Relaxed structures: Ta2Nb9

A uniaxial stress strained Ta2Nb9 along [001]. Positive strain is tensile. Indices refer to the conventional cell of the ordered crystal (C2/m). On the cubic axes of the simpler crystal in which Nb and Ta aren't told apart, [001] is of the type <331>. The atoms and the rest of the lattice relaxed, so that the only stress is the imposed one.

Ta2Nb9 (C2/m), relaxed in PBEsol (VASP):
{"group": "C2/m", "cell": {"a": 13.483, "b": 4.634, "c": 7.109, "beta": 119.93}, "sites": [["Nb", "2a", 0, 0, 0], ["Nb", "4i", 0.0447, 0.5, 0.7259], ["Nb", "4i", 0.0904, 0, 0.4544], ["Nb", "4i", 0.1355, 0.5, 0.179], ["Nb", "4i", 0.1825, 0, 0.9063], ["Ta", "4i", 0.2281, 0.5, 0.6351]]}

Ta2Nb9 (C2/m), +1.5% uniaxial strain along [001], relaxed in r2SCAN (VASP):
{"group": "C2/m", "cell": {"a": 13.626, "b": 4.635, "c": 7.287, "beta": 120.39}, "sites": [["Nb", "2a", 0, 0, 0], ["Nb", "4i", 0.0448, 0.5, 0.7254], ["Nb", "4i", 0.0903, 0, 0.4541], ["Nb", "4i", 0.1353, 0.5, 0.1791], ["Nb", "4i", 0.1826, 0, 0.9064], ["Ta", "4i", 0.2281, 0.5, 0.6345]]}

Ta2Nb9 (C2/m), +1.5% uniaxial strain along [001], relaxed in PBEsol (VASP):
{"group": "C2/m", "cell": {"a": 13.486, "b": 4.593, "c": 7.216, "beta": 120.3}, "sites": [["Nb", "2a", 0, 0, 0], ["Nb", "4i", 0.0449, 0.5, 0.726], ["Nb", "4i", 0.0902, 0, 0.4541], ["Nb", "4i", 0.1354, 0.5, 0.1794], ["Nb", "4i", 0.1825, 0, 0.9068], ["Ta", "4i", 0.228, 0.5, 0.6349]]}

Ta2Nb9 (C2/m), +3% uniaxial strain along [001], relaxed in r2SCAN (VASP):
{"group": "C2/m", "cell": {"a": 13.684, "b": 4.584, "c": 7.394, "beta": 120.93}, "sites": [["Nb", "2a", 0, 0, 0], ["Nb", "4i", 0.045, 0.5, 0.7256], ["Nb", "4i", 0.0902, 0, 0.4536], ["Nb", "4i", 0.1352, 0.5, 0.1793], ["Nb", "4i", 0.1827, 0, 0.907], ["Ta", "4i", 0.228, 0.5, 0.6342]]}

Ta2Nb9 (C2/m), +3% uniaxial strain along [001], relaxed in PBEsol (VASP):
{"group": "C2/m", "cell": {"a": 13.514, "b": 4.543, "c": 7.323, "beta": 120.64}, "sites": [["Nb", "2a", 0, 0, 0], ["Nb", "4i", 0.0451, 0.5, 0.7262], ["Nb", "4i", 0.0901, 0, 0.4539], ["Nb", "4i", 0.1353, 0.5, 0.1798], ["Nb", "4i", 0.1826, 0, 0.9073], ["Ta", "4i", 0.2279, 0.5, 0.6347]]}

Ta2Nb9 (C2/m), +4.5% uniaxial strain along [001], relaxed in r2SCAN (VASP):
{"group": "C2/m", "cell": {"a": 13.814, "b": 4.497, "c": 7.502, "beta": 121.29}, "sites": [["Nb", "2a", 0, 0, 0], ["Nb", "4i", 0.0454, 0.5, 0.726], ["Nb", "4i", 0.0901, 0, 0.4533], ["Nb", "4i", 0.135, 0.5, 0.1797], ["Nb", "4i", 0.1827, 0, 0.9077], ["Ta", "4i", 0.2278, 0.5, 0.6341]]}

Ta2Nb9 (C2/m), +4.5% uniaxial strain along [001], relaxed in PBEsol (VASP):
{"group": "C2/m", "cell": {"a": 13.577, "b": 4.486, "c": 7.429, "beta": 121.07}, "sites": [["Nb", "2a", 0, 0, 0], ["Nb", "4i", 0.0453, 0.5, 0.7265], ["Nb", "4i", 0.09, 0, 0.4536], ["Nb", "4i", 0.1352, 0.5, 0.1801], ["Nb", "4i", 0.1826, 0, 0.9078], ["Ta", "4i", 0.2278, 0.5, 0.6345]]}

Ta2Nb9 (C2/m), +4.5% uniaxial strain along [001], other dimensions held, relaxed in r2SCAN (VASP):
{"group": "C2/m", "cell": {"a": 13.78, "b": 4.672, "c": 7.502, "beta": 121.08}, "sites": [["Nb", "2a", 0, 0, 0], ["Nb", "4i", 0.0449, 0.5, 0.7254], ["Nb", "4i", 0.0903, 0, 0.4536], ["Nb", "4i", 0.1354, 0.5, 0.1798], ["Nb", "4i", 0.1827, 0, 0.9071], ["Ta", "4i", 0.2279, 0.5, 0.6338]]}

Ta2Nb9 (C2/m), +4.5% uniaxial strain along [001], other dimensions held, relaxed in PBEsol (VASP):
{"group": "C2/m", "cell": {"a": 13.634, "b": 4.634, "c": 7.429, "beta": 121.03}, "sites": [["Nb", "2a", 0, 0, 0], ["Nb", "4i", 0.0449, 0.5, 0.7258], ["Nb", "4i", 0.0903, 0, 0.454], ["Nb", "4i", 0.1355, 0.5, 0.1799], ["Nb", "4i", 0.1826, 0, 0.9073], ["Ta", "4i", 0.2279, 0.5, 0.6346]]}
